Relaxed surfaces of ScRhGa3 (Pnma)

Miller indices refer to the conventional cell with roughly a = 8.0 Å, b = 4.0 Å, c = 10.2 Å. A slab's termination, or an adsorbate's site, needn't be the most stable one. Unless it was free, the lattice is the bulk crystal's, which may come from another functional.

A (101) slab (48 Ga, 16 Rh and 16 Sc atoms), relaxed in r2SCAN:
80
Lattice="8.1712 0 0 0 13.1614 0 0 0 28.7613" pbc="T T F"
Ga 3.09 0.066 7.932
Ga 0.995 11.693 8.05
Ga 7.166 0.546 8.208
Ga 3.046 2.464 8.407
Rh 5.056 0.597 9.382
Rh 1.056 0.715 9.517
Sc 3.122 5.107 9.619
Sc 7.027 11.339 9.706
Sc 7.119 5.37 9.763
Sc 3.18 11.232 9.798
Ga 5.148 2.938 9.958
Ga 0.997 3.028 9.996
Ga 1.1 7.119 10.024
Ga 5.037 7.136 10.154
Ga 0.959 9.647 10.193
Rh 7.194 8.23 10.819
Rh 3.026 8.374 10.798
Ga 5.171 9.629 10.773
Ga 7.132 1.122 10.958
Ga 3.091 1.158 10.986
Ga 0.999 12.2 11.324
Rh 5.136 4.872 11.431
Rh 1.016 4.978 11.384
Ga 5.121 12.3 11.396
Ga 3.061 3.511 12.336
Ga 7.172 3.51 12.35
Ga 3.099 6.255 12.253
Ga 7.133 6.248 12.373
Ga 3.051 10.015 12.63
Ga 7.194 10.015 12.588
Rh 3.043 12.521 12.738
Rh 7.161 12.514 12.791
Sc 0.999 1.587 13.022
Sc 5.144 1.624 13.082
Sc 1.045 7.952 13.248
Sc 5.097 7.971 13.305
Ga 1.027 4.517 13.828
Ga 5.115 4.52 13.877
Ga 1.03 11.393 13.881
Ga 5.1 11.416 13.902
Ga 3.069 0.467 14.9
Ga 7.156 0.47 14.949
Ga 3.084 6.732 14.876
Ga 7.153 6.756 14.896
Sc 3.087 10.177 15.473
Sc 7.139 10.196 15.53
Sc 3.04 3.363 15.696
Sc 7.185 3.4 15.755
Rh 1.023 5.634 15.987
Rh 5.141 5.627 16.04
Ga 5.133 8.133 16.148
Ga 0.989 8.133 16.19
Ga 1.011 1.477 16.428
Ga 5.123 1.476 16.441
Ga 1.051 11.9 16.404
Ga 5.085 11.893 16.525
Rh 3.048 0.114 17.347
Rh 7.168 0.009 17.394
Ga 3.063 5.848 17.382
Ga 7.185 5.948 17.454
Ga 5.093 3.829 17.792
Ga 1.052 3.865 17.819
Ga 3.013 8.52 18.005
Rh 5.158 9.774 17.98
Rh 0.99 9.918 17.959
Ga 7.225 8.501 18.585
Ga 3.147 11.012 18.624
Ga 3.036 2.049 18.82
Ga 7.187 1.958 18.781
Ga 7.084 11.029 18.754
Sc 5.004 6.916 18.979
Sc 1.065 12.778 19.015
Sc 1.157 6.809 19.072
Sc 5.062 13.041 19.159
Rh 7.128 4.272 19.261
Rh 3.128 4.39 19.396
Ga 5.138 2.523 20.371
Ga 1.018 4.441 20.57
Ga 7.189 6.455 20.727
Ga 5.094 4.921 20.846

A (212) slab (60 Ga, 20 Rh and 20 Sc atoms), relaxed in r2SCAN:
100
Lattice="11.535 0 0 -5.7466 11.8406 0 0 0 26.6245" pbc="T T F"
Ga 6.498 1.992 7.522
Rh 4.124 1.127 7.827
Ga -0.098 11.14 7.809
Sc 9.253 2.873 7.91
Rh 4.324 7.505 7.861
Ga -2.798 10.776 7.888
Ga 1.866 7.771 8.082
Ga 3.985 9.928 8.105
Ga -0.329 4.881 8.239
Sc 6.707 8.858 8.319
Ga 8.478 0.264 8.373
Ga 11.078 0.744 8.443
Ga 3.29 5.318 8.375
Ga -2.751 5.917 8.452
Ga 6.069 6.033 8.619
Sc -1.044 8.278 8.835
Ga 4.685 3.294 8.948
Sc 1.85 2.797 8.983
Rh 7.159 3.934 9.034
Rh 1.531 9.948 9.053
Rh 1.572 0.097 9.706
Rh 1.311 5.947 9.71
Ga 3.983 0.703 10.171
Sc 4.005 7.852 10.313
Ga 5.511 10.317 10.346
Ga -3.098 9.77 10.467
Sc 6.777 1.54 10.58
Ga 8.989 3.73 10.591
Ga -1.049 6.194 10.683
Ga 1.184 8.225 10.889
Ga 2.787 11.032 10.922
Ga 0.308 3.966 11.019
Ga -0.015 10.706 10.965
Ga 5.844 4.691 11.088
Sc 7.771 6.809 11.078
Ga 3.008 4.988 11.307
Sc 10.571 1.35 11.51
Rh 4.209 2.816 11.484
Rh -1.27 8.522 11.546
Ga 1.855 1.898 11.58
Ga -4.596 11.248 12.342
Rh -1.529 4.589 12.61
Ga 5.715 8.393 12.623
Rh 4.483 10.509 12.657
Sc 3.94 0.054 12.951
Sc 1.009 6.355 13.005
Ga 2.855 8.551 12.964
Ga 5.843 2.32 13.205
Ga 7.549 4.921 13.174
Ga 8.711 2.521 13.296
Ga -2.923 9.319 13.328
Ga -0.055 9.521 13.419
Ga -1.761 6.919 13.45
Sc 4.779 5.486 13.619
Ga 2.933 3.29 13.661
Sc 1.849 11.786 13.674
Rh 1.305 1.332 13.968
Ga 0.073 3.448 14.001
Rh 7.317 7.251 14.014
Ga 10.385 0.593 14.283
Ga 3.933 9.943 15.045
Rh 7.058 3.319 15.079
Rh 1.58 9.025 15.14
Sc -4.783 10.49 15.114
Ga 2.78 6.852 15.317
Sc -1.982 5.032 15.547
Ga -0.056 7.149 15.536
Ga 5.48 7.874 15.605
Ga 3.001 0.808 15.702
Ga 5.804 1.134 15.659
Ga 4.605 3.615 15.735
Ga 6.838 5.646 15.942
Ga -3.201 8.111 16.034
Sc -0.989 10.3 16.045
Ga 8.887 2.071 16.158
Ga 0.277 1.524 16.278
Sc 1.783 3.988 16.312
Ga 1.805 11.138 16.453
Rh 4.478 5.894 16.914
Rh 4.216 11.744 16.919
Rh 4.258 1.893 17.571
Rh -1.37 7.906 17.59
Sc 3.938 9.043 17.642
Ga 1.103 8.547 17.676
Sc 6.832 3.562 17.789
Ga -0.28 5.807 18.005
Ga 8.539 5.924 18.173
Ga 2.498 6.523 18.25
Ga -5.289 11.097 18.182
Sc -0.919 2.982 18.306
Ga -2.69 11.577 18.252
Ga 6.117 6.959 18.385
Ga 1.804 1.912 18.52
Ga 3.922 4.069 18.542
Ga 8.586 1.064 18.736
Sc -3.464 8.967 18.715
Ga 5.886 0.701 18.815
Rh 1.464 4.336 18.764
Rh 1.665 10.714 18.798
Ga -0.709 9.849 19.103

A (102) slab (36 Ga, 12 Rh and 12 Sc atoms), relaxed in r2SCAN:
60
Lattice="4.0856 0 0 0 19.2894 0 0 0 27.3921" pbc="T T F"
Ga 1.021 4.699 7.524
Ga 1.021 2.227 7.679
Ga 1.021 18.868 8.023
Sc 3.064 16.86 8.286
Rh 3.064 0.897 8.417
Sc 1.021 7.427 8.42
Ga 3.064 13.269 8.505
Ga 1.021 10.29 8.568
Rh 3.064 5.666 8.771
Ga 1.021 14.834 9.138
Ga 3.064 3.201 9.426
Rh 1.021 12.448 9.718
Rh 1.021 17.142 9.977
Ga 1.021 4.768 10.275
Ga 3.064 18.699 10.431
Ga 3.064 7.298 10.524
Sc 3.064 10.335 10.603
Sc 1.021 1.431 10.721
Ga 3.064 13.366 11.101
Ga 3.064 16.085 11.33
Ga 1.021 8.865 11.884
Ga 1.021 11.575 12.082
Sc 3.064 4.342 12.223
Ga 1.021 17.541 12.448
Ga 3.064 0.74 12.636
Ga 1.021 6.27 12.6
Sc 1.021 14.571 12.731
Rh 3.064 7.757 12.875
Rh 3.064 12.327 13.353
Ga 1.021 2.475 13.459
Ga 3.064 9.941 13.933
Rh 1.021 0.089 14.039
Rh 1.021 4.659 14.517
Sc 3.064 17.135 14.661
Ga 3.064 6.147 14.792
Ga 1.021 11.676 14.756
Ga 3.064 14.165 14.944
Sc 1.021 8.075 15.17
Ga 3.064 0.841 15.31
Ga 3.064 3.551 15.509
Ga 1.021 15.621 16.062
Ga 1.021 18.34 16.291
Sc 3.064 10.985 16.671
Sc 1.021 2.081 16.789
Ga 1.021 5.118 16.868
Ga 1.021 13.007 16.961
Ga 3.064 7.649 17.117
Rh 3.064 14.564 17.415
Rh 3.064 19.258 17.674
Ga 1.021 9.215 17.966
Ga 3.064 16.872 18.254
Rh 1.021 6.751 18.621
Ga 3.064 2.127 18.825
Ga 1.021 18.437 18.887
Sc 3.064 4.99 18.972
Rh 1.021 11.519 18.975
Sc 1.021 14.846 19.106
Ga 3.064 12.838 19.369
Ga 3.064 10.189 19.713
Ga 3.064 7.717 19.868
